Relaxed structures from a DFT study of COS adsorbed on bare Ru(0001)

They can include metastable forms and reference structures, such as a clean host or a free molecule. Learned potentials proposed many of the starting structures, and made any amorphous part.

A slab (CORu64S), relaxed in r2SCAN+rVV10 with the first 32 atoms held:
67
Lattice="10.788 0 0 -5.394 9.3427 0 0 0 23" pbc="T T F"
Ru 0 1.557 5
Ru 2.697 1.557 5
Ru 5.394 1.557 5
Ru 8.091 1.557 5
Ru -1.349 3.893 5
Ru 1.349 3.893 5
Ru 4.045 3.893 5
Ru 6.743 3.893 5
Ru -2.697 6.229 5
Ru 0 6.229 5
Ru 2.697 6.229 5
Ru 5.394 6.229 5
Ru -4.045 8.564 5
Ru -1.349 8.564 5
Ru 1.349 8.564 5
Ru 4.045 8.564 5
Ru 1.349 0.779 7.126
Ru 4.045 0.779 7.126
Ru 6.743 0.779 7.126
Ru 9.44 0.779 7.126
Ru 0 3.114 7.126
Ru 2.697 3.114 7.126
Ru 5.394 3.114 7.126
Ru 8.091 3.114 7.126
Ru -1.349 5.45 7.126
Ru 1.349 5.45 7.126
Ru 4.045 5.45 7.126
Ru 6.743 5.45 7.126
Ru -2.697 7.786 7.126
Ru 0 7.786 7.126
Ru 2.697 7.786 7.126
Ru 5.394 7.786 7.126
Ru 8.101 1.55 9.246
Ru 0.011 1.551 9.241
Ru 5.401 1.552 9.241
Ru -1.338 3.887 9.249
Ru 1.354 3.889 9.245
Ru 4.055 3.888 9.248
Ru 6.75 3.887 9.249
Ru -2.688 6.223 9.245
Ru 2.707 6.221 9.24
Ru -4.036 8.56 9.25
Ru 1.36 8.559 9.246
Ru 4.052 8.56 9.246
Ru 2.705 1.552 9.25
Ru 0.011 6.224 9.253
Ru 5.402 6.222 9.252
Ru -1.339 8.561 9.251
Ru 1.341 0.747 11.291
Ru 4.062 0.751 11.294
Ru 6.742 0.78 11.298
Ru 9.45 0.778 11.299
Ru -0.025 3.114 11.29
Ru 5.433 3.113 11.289
Ru 8.094 3.107 11.296
Ru -1.339 5.445 11.296
Ru 6.744 5.444 11.297
Ru 1.336 5.47 11.29
Ru 4.07 5.47 11.294
Ru -2.692 7.787 11.296
Ru 0.01 7.785 11.297
Ru 2.701 7.775 11.298
Ru 5.394 7.785 11.296
Ru 2.703 3.105 11.361
S 3.015 3.148 13.749
C 1.514 3.075 14.278
O 0.445 3.028 14.709

A slab (CORu64S), relaxed in r2SCAN+rVV10 with the first 32 atoms held:
67
Lattice="10.788 0 0 -5.394 9.3427 0 0 0 23" pbc="T T F"
Ru 0 1.557 5
Ru 2.697 1.557 5
Ru 5.394 1.557 5
Ru 8.091 1.557 5
Ru -1.349 3.893 5
Ru 1.349 3.893 5
Ru 4.045 3.893 5
Ru 6.743 3.893 5
Ru -2.697 6.229 5
Ru 0 6.229 5
Ru 2.697 6.229 5
Ru 5.394 6.229 5
Ru -4.045 8.564 5
Ru -1.349 8.564 5
Ru 1.349 8.564 5
Ru 4.045 8.564 5
Ru 1.349 0.779 7.126
Ru 4.045 0.779 7.126
Ru 6.743 0.779 7.126
Ru 9.44 0.779 7.126
Ru 0 3.114 7.126
Ru 2.697 3.114 7.126
Ru 5.394 3.114 7.126
Ru 8.091 3.114 7.126
Ru -1.349 5.45 7.126
Ru 1.349 5.45 7.126
Ru 4.045 5.45 7.126
Ru 6.743 5.45 7.126
Ru -2.697 7.786 7.126
Ru 0 7.786 7.126
Ru 2.697 7.786 7.126
Ru 5.394 7.786 7.126
Ru 2.702 1.547 9.236
Ru 8.103 1.546 9.247
Ru 0.013 1.555 9.221
Ru 5.397 1.556 9.245
Ru 1.348 3.891 9.234
Ru 4.066 3.895 9.227
Ru 2.705 6.216 9.244
Ru 1.356 8.56 9.242
Ru 4.05 8.564 9.246
Ru -1.334 3.883 9.257
Ru 6.744 3.892 9.255
Ru -2.689 6.222 9.251
Ru 0.009 6.223 9.255
Ru 5.403 6.217 9.257
Ru -4.04 8.565 9.257
Ru -1.34 8.559 9.254
Ru 4.041 0.753 11.293
Ru 6.754 0.778 11.294
Ru 5.425 3.103 11.289
Ru 8.065 3.127 11.288
Ru -1.339 5.436 11.298
Ru 1.331 5.452 11.295
Ru 4.06 5.474 11.29
Ru 6.757 5.453 11.296
Ru 5.397 7.744 11.289
Ru -2.698 7.793 11.298
Ru 0.008 7.785 11.29
Ru 2.703 7.785 11.295
Ru 1.419 0.737 11.356
Ru 9.352 0.722 11.355
Ru 2.746 3.139 11.414
Ru 0.003 3.19 11.357
S -0.039 1.529 12.968
C 2.906 3.225 13.284
O 2.992 3.271 14.43

A slab (CORu64S), relaxed in rev-vdW-DF2 with the first 32 atoms held:
67
Lattice="10.8452 0 0 -5.4226 9.3922 0 0 0 23.1219" pbc="T T F"
Ru 0 1.565 5.027
Ru 2.711 1.565 5.027
Ru 5.423 1.565 5.027
Ru 8.134 1.565 5.027
Ru -1.356 3.914 5.027
Ru 1.356 3.914 5.027
Ru 4.066 3.914 5.027
Ru 6.779 3.914 5.027
Ru -2.711 6.262 5.027
Ru 0 6.262 5.027
Ru 2.711 6.262 5.027
Ru 5.423 6.262 5.027
Ru -4.066 8.609 5.027
Ru -1.356 8.609 5.027
Ru 1.356 8.609 5.027
Ru 4.066 8.609 5.027
Ru 1.356 0.783 7.164
Ru 4.066 0.783 7.164
Ru 6.779 0.783 7.164
Ru 9.49 0.783 7.164
Ru 0 3.131 7.164
Ru 2.711 3.131 7.164
Ru 5.423 3.131 7.164
Ru 8.134 3.131 7.164
Ru -1.356 5.479 7.164
Ru 1.356 5.479 7.164
Ru 4.066 5.479 7.164
Ru 6.779 5.479 7.164
Ru -2.711 7.827 7.164
Ru 0 7.827 7.164
Ru 2.711 7.827 7.164
Ru 5.423 7.827 7.164
Ru 0.009 1.561 9.289
Ru 2.718 1.56 9.298
Ru 5.428 1.562 9.289
Ru 8.141 1.559 9.294
Ru -1.347 3.909 9.296
Ru 1.358 3.91 9.294
Ru 4.075 3.91 9.296
Ru 6.783 3.908 9.296
Ru -2.704 6.258 9.292
Ru 0.009 6.257 9.3
Ru 2.719 6.255 9.288
Ru 5.428 6.256 9.299
Ru -4.059 8.607 9.297
Ru -1.349 8.608 9.299
Ru 1.365 8.606 9.294
Ru 4.071 8.607 9.293
Ru 1.346 0.754 11.353
Ru 4.082 0.756 11.355
Ru 6.776 0.784 11.359
Ru 9.498 0.783 11.359
Ru -0.024 3.13 11.351
Ru 2.712 3.123 11.419
Ru 5.461 3.13 11.351
Ru 8.136 3.125 11.357
Ru -1.348 5.475 11.357
Ru 1.342 5.499 11.352
Ru 4.09 5.501 11.356
Ru 6.778 5.474 11.358
Ru -2.708 7.828 11.357
Ru 0.009 7.828 11.358
Ru 2.714 7.817 11.359
Ru 5.421 7.827 11.357
S 3.07 3.224 13.803
C 1.605 2.984 14.409
O 0.564 2.821 14.902

A slab (CORu64S), relaxed in vdW-DF2 with the first 32 atoms held:
67
Lattice="11.1785 0 0 -5.5893 9.6809 0 0 0 23.8326" pbc="T T F"
Ru 0 1.613 5.181
Ru 2.795 1.613 5.181
Ru 5.589 1.613 5.181
Ru 8.384 1.613 5.181
Ru -1.398 4.034 5.181
Ru 1.398 4.034 5.181
Ru 4.191 4.034 5.181
Ru 6.987 4.034 5.181
Ru -2.795 6.455 5.181
Ru 0 6.455 5.181
Ru 2.795 6.455 5.181
Ru 5.589 6.455 5.181
Ru -4.191 8.874 5.181
Ru -1.398 8.874 5.181
Ru 1.398 8.874 5.181
Ru 4.191 8.874 5.181
Ru 1.398 0.807 7.384
Ru 4.191 0.807 7.384
Ru 6.987 0.807 7.384
Ru 9.782 0.807 7.384
Ru 0 3.227 7.384
Ru 2.795 3.227 7.384
Ru 5.589 3.227 7.384
Ru 8.384 3.227 7.384
Ru -1.398 5.647 7.384
Ru 1.398 5.647 7.384
Ru 4.191 5.647 7.384
Ru 6.987 5.647 7.384
Ru -2.795 8.068 7.384
Ru 0 8.068 7.384
Ru 2.795 8.068 7.384
Ru 5.589 8.068 7.384
Ru 0.009 1.61 9.574
Ru 2.801 1.613 9.589
Ru 5.593 1.61 9.575
Ru 8.391 1.608 9.579
Ru -1.39 4.03 9.581
Ru 1.403 4.03 9.586
Ru 4.197 4.029 9.588
Ru 6.991 4.029 9.58
Ru 0.008 6.45 9.584
Ru 2.801 6.448 9.573
Ru 5.594 6.449 9.583
Ru -2.788 6.451 9.576
Ru -4.185 8.871 9.582
Ru -1.391 8.873 9.583
Ru 1.406 8.871 9.579
Ru 4.196 8.872 9.578
Ru 1.386 0.777 11.698
Ru 4.209 0.781 11.7
Ru 6.983 0.809 11.705
Ru 9.791 0.809 11.705
Ru -0.027 3.227 11.695
Ru 5.626 3.225 11.696
Ru 8.385 3.221 11.703
Ru -1.39 5.643 11.703
Ru 6.986 5.643 11.704
Ru 1.383 5.67 11.698
Ru 4.213 5.671 11.7
Ru -2.792 8.069 11.704
Ru 0.008 8.069 11.704
Ru 2.797 8.057 11.705
Ru 5.588 8.068 11.703
Ru 2.795 3.221 11.779
S 3.095 3.274 14.409
C 1.625 3.099 15.01
O 0.552 2.974 15.446

A slab (CORu64S), relaxed in rev-vdW-DF2 with the first 32 atoms held:
67
Lattice="10.8452 0 0 -5.4226 9.3922 0 0 0 23.1219" pbc="T T F"
Ru 0 1.565 5.027
Ru 2.711 1.565 5.027
Ru 5.423 1.565 5.027
Ru 8.134 1.565 5.027
Ru -1.356 3.914 5.027
Ru 1.356 3.914 5.027
Ru 4.066 3.914 5.027
Ru 6.779 3.914 5.027
Ru -2.711 6.262 5.027
Ru 0 6.262 5.027
Ru 2.711 6.262 5.027
Ru 5.423 6.262 5.027
Ru -4.066 8.609 5.027
Ru -1.356 8.609 5.027
Ru 1.356 8.609 5.027
Ru 4.066 8.609 5.027
Ru 1.356 0.783 7.164
Ru 4.066 0.783 7.164
Ru 6.779 0.783 7.164
Ru 9.49 0.783 7.164
Ru 0 3.131 7.164
Ru 2.711 3.131 7.164
Ru 5.423 3.131 7.164
Ru 8.134 3.131 7.164
Ru -1.356 5.479 7.164
Ru 1.356 5.479 7.164
Ru 4.066 5.479 7.164
Ru 6.779 5.479 7.164
Ru -2.711 7.827 7.164
Ru 0 7.827 7.164
Ru 2.711 7.827 7.164
Ru 5.423 7.827 7.164
Ru 0.001 1.56 9.279
Ru 2.718 1.563 9.295
Ru 5.425 1.56 9.296
Ru 8.154 1.568 9.292
Ru -1.353 3.908 9.279
Ru 1.369 3.912 9.284
Ru 4.073 3.908 9.301
Ru 6.784 3.907 9.305
Ru -2.705 6.263 9.305
Ru 0.006 6.253 9.293
Ru 2.717 6.258 9.301
Ru 5.43 6.258 9.294
Ru -4.055 8.604 9.305
Ru -1.347 8.607 9.274
Ru 1.358 8.607 9.298
Ru 4.073 8.607 9.305
Ru 1.335 0.782 11.347
Ru -1.363 5.452 11.349
Ru 6.821 0.805 11.353
Ru 9.486 0.75 11.356
Ru 4.068 0.869 11.418
Ru 2.74 3.125 11.356
Ru 5.419 3.117 11.357
Ru 8.113 3.136 11.352
Ru 1.371 5.502 11.355
Ru 4.069 5.476 11.355
Ru 6.787 5.485 11.358
Ru -2.785 7.782 11.417
Ru 0.074 7.78 11.415
Ru 2.7 7.828 11.353
Ru 5.437 7.826 11.36
Ru 0.007 3.134 11.48
S -1.353 8.608 13.039
C -0.004 3.124 13.369
O -0.011 3.118 14.527

A slab (CORu64S), relaxed in vdW-DF2 with the first 32 atoms held:
67
Lattice="11.1785 0 0 -5.5893 9.6809 0 0 0 23.8326" pbc="T T F"
Ru 0 1.613 5.181
Ru 2.795 1.613 5.181
Ru 5.589 1.613 5.181
Ru 8.384 1.613 5.181
Ru -1.398 4.034 5.181
Ru 1.398 4.034 5.181
Ru 4.191 4.034 5.181
Ru 6.987 4.034 5.181
Ru -2.795 6.455 5.181
Ru 0 6.455 5.181
Ru 2.795 6.455 5.181
Ru 5.589 6.455 5.181
Ru -4.191 8.874 5.181
Ru -1.398 8.874 5.181
Ru 1.398 8.874 5.181
Ru 4.191 8.874 5.181
Ru 1.398 0.807 7.384
Ru 4.191 0.807 7.384
Ru 6.987 0.807 7.384
Ru 9.782 0.807 7.384
Ru 0 3.227 7.384
Ru 2.795 3.227 7.384
Ru 5.589 3.227 7.384
Ru 8.384 3.227 7.384
Ru -1.398 5.647 7.384
Ru 1.398 5.647 7.384
Ru 4.191 5.647 7.384
Ru 6.987 5.647 7.384
Ru -2.795 8.068 7.384
Ru 0 8.068 7.384
Ru 2.795 8.068 7.384
Ru 5.589 8.068 7.384
Ru -0.001 1.613 9.563
Ru 2.804 1.611 9.583
Ru 5.588 1.607 9.584
Ru 8.407 1.618 9.576
Ru -1.391 4.024 9.565
Ru 1.406 4.03 9.569
Ru 4.198 4.028 9.587
Ru 6.991 4.027 9.588
Ru 0.006 6.449 9.582
Ru -2.789 6.461 9.594
Ru 2.8 6.452 9.586
Ru 5.596 6.451 9.579
Ru -4.176 8.866 9.594
Ru -1.389 8.871 9.551
Ru 1.396 8.871 9.586
Ru 4.198 8.871 9.589
Ru 1.369 0.812 11.686
Ru 7.038 0.835 11.694
Ru 9.779 0.769 11.7
Ru 2.827 3.216 11.701
Ru 5.584 3.208 11.705
Ru 8.358 3.236 11.695
Ru -1.406 5.612 11.689
Ru 4.194 5.645 11.699
Ru 1.41 5.677 11.7
Ru 6.998 5.656 11.704
Ru 2.776 8.069 11.701
Ru 5.608 8.068 11.707
Ru 4.192 0.928 11.781
Ru -2.904 8.004 11.784
Ru 0.103 8.003 11.777
Ru 0.01 3.231 11.881
S -1.395 8.873 13.395
C 0.012 3.233 13.801
O 0.016 3.236 14.961
